Relaxed surfaces of AcPdIn (Pnma)

Miller indices refer to the conventional cell with roughly a = 7.6 Å, b = 4.7 Å, c = 8.7 Å. A slab's termination, or an adsorbate's site, needn't be the most stable one. Unless it was free, the lattice is the bulk crystal's, which may come from another functional.

A (101) slab (8 Ac, 8 In and 8 Pd atoms), relaxed in RPBE:
24
Lattice="4.7676 0 0 0 11.7482 0 0 0 25.7997" pbc="T T F"
Ac 3.576 2.741 8.025
Pd 1.192 0.421 8.303
Ac 1.192 8.991 8.385
In 3.576 6.342 8.706
Pd 1.192 4.612 9.326
In 3.576 11.36 9.455
Pd 3.576 8.671 10.545
In 1.192 2.013 10.573
In 1.192 6.995 11.161
Ac 3.576 4.387 11.613
Pd 3.576 1.182 12.025
Ac 1.192 10.629 12.064
Ac 3.576 7.828 13.736
Pd 1.192 5.527 13.774
Ac 1.192 2.321 14.187
In 3.576 11.462 14.638
In 3.576 4.696 15.227
Pd 1.192 9.785 15.255
In 1.192 7.097 16.344
Pd 3.576 2.096 16.473
In 1.192 0.367 17.094
Ac 3.576 9.466 17.415
Pd 3.576 6.287 17.497
Ac 1.192 3.967 17.774

A (101) slab with C added as an adsorbate (16 Ac, 1 C, 16 In and 16 Pd atoms), relaxed in RPBE with the first 30 atoms held:
49
Lattice="9.5353 0 0 0 11.7482 0 0 0 25.7997" pbc="T T F"
Ac 3.576 2.741 6.775
Ac 8.343 2.741 6.775
Pd 1.192 0.421 7.053
Pd 5.96 0.421 7.053
Ac 1.192 8.991 7.135
Ac 5.96 8.991 7.135
In 3.576 6.342 7.456
In 8.343 6.342 7.456
Pd 1.192 4.612 8.076
Pd 5.96 4.612 8.076
In 3.576 11.36 8.205
In 8.343 11.36 8.205
In 1.192 2.013 9.323
In 5.96 2.013 9.323
Pd 3.576 8.671 9.295
Pd 8.343 8.671 9.295
In 1.192 6.995 9.911
In 5.96 6.995 9.911
Ac 3.576 4.387 10.363
Ac 8.343 4.387 10.363
Pd 3.576 1.182 10.775
Pd 8.343 1.182 10.775
Ac 1.192 10.629 10.814
Ac 5.96 10.629 10.814
Pd 1.192 5.527 12.524
Pd 5.96 5.527 12.524
Ac 3.576 7.828 12.486
Ac 8.343 7.828 12.486
Ac 1.192 2.321 12.937
Ac 5.96 2.321 12.937
In 3.576 11.449 13.319
In 8.343 11.486 13.349
In 3.575 4.738 14.015
In 8.343 4.705 14.042
Pd 1.161 9.815 13.971
Pd 5.99 9.816 13.971
In 1.201 7.161 15.078
In 5.951 7.161 15.078
Pd 8.343 2.081 15.187
Pd 3.576 1.781 15.25
In 1.112 0.423 15.856
In 6.039 0.423 15.855
C 3.573 3.676 16.093
Ac 3.576 9.587 16.135
Pd 8.343 6.448 16.238
Pd 3.576 6.456 16.202
Ac 8.343 9.518 16.166
Ac 1.212 4.087 16.703
Ac 5.935 4.087 16.702

A (101) slab with CH3 added as an adsorbate (16 Ac, 1 C, 3 H, 16 In and 16 Pd atoms), relaxed in RPBE with the first 30 atoms held:
52
Lattice="9.5353 0 0 0 11.7482 0 0 0 25.7997" pbc="T T F"
Ac 3.576 2.741 6.775
Ac 8.343 2.741 6.775
Pd 1.192 0.421 7.053
Pd 5.96 0.421 7.053
Ac 1.192 8.991 7.135
Ac 5.96 8.991 7.135
In 3.576 6.342 7.456
In 8.343 6.342 7.456
Pd 1.192 4.612 8.076
Pd 5.96 4.612 8.076
In 3.576 11.36 8.205
In 8.343 11.36 8.205
In 1.192 2.013 9.323
In 5.96 2.013 9.323
Pd 3.576 8.671 9.295
Pd 8.343 8.671 9.295
In 1.192 6.995 9.911
In 5.96 6.995 9.911
Ac 3.576 4.387 10.363
Ac 8.343 4.387 10.363
Pd 3.576 1.182 10.775
Pd 8.343 1.182 10.775
Ac 1.192 10.629 10.814
Ac 5.96 10.629 10.814
Pd 1.192 5.527 12.524
Pd 5.96 5.527 12.524
Ac 3.576 7.828 12.486
Ac 8.343 7.828 12.486
Ac 1.192 2.321 12.937
Ac 5.96 2.321 12.937
In 3.575 11.454 13.387
In 8.343 11.463 13.387
In 3.576 4.727 13.987
In 8.341 4.695 14.006
Pd 1.188 9.777 14.002
Pd 5.963 9.779 14.001
In 1.231 7.084 15.072
In 5.92 7.088 15.072
Pd 3.573 2.092 15.179
Pd 8.331 2.082 15.182
In 1.189 0.369 15.836
In 5.956 0.369 15.839
Pd 8.343 6.301 16.236
Ac 3.578 9.444 16.166
Ac 8.342 9.437 16.152
Pd 3.586 6.223 16.416
Ac 1.28 4.008 16.584
Ac 5.881 4.004 16.568
H 3.529 3.894 18.428
C 3.47 5.012 18.371
H 2.548 5.282 18.929
H 4.282 5.373 19.03
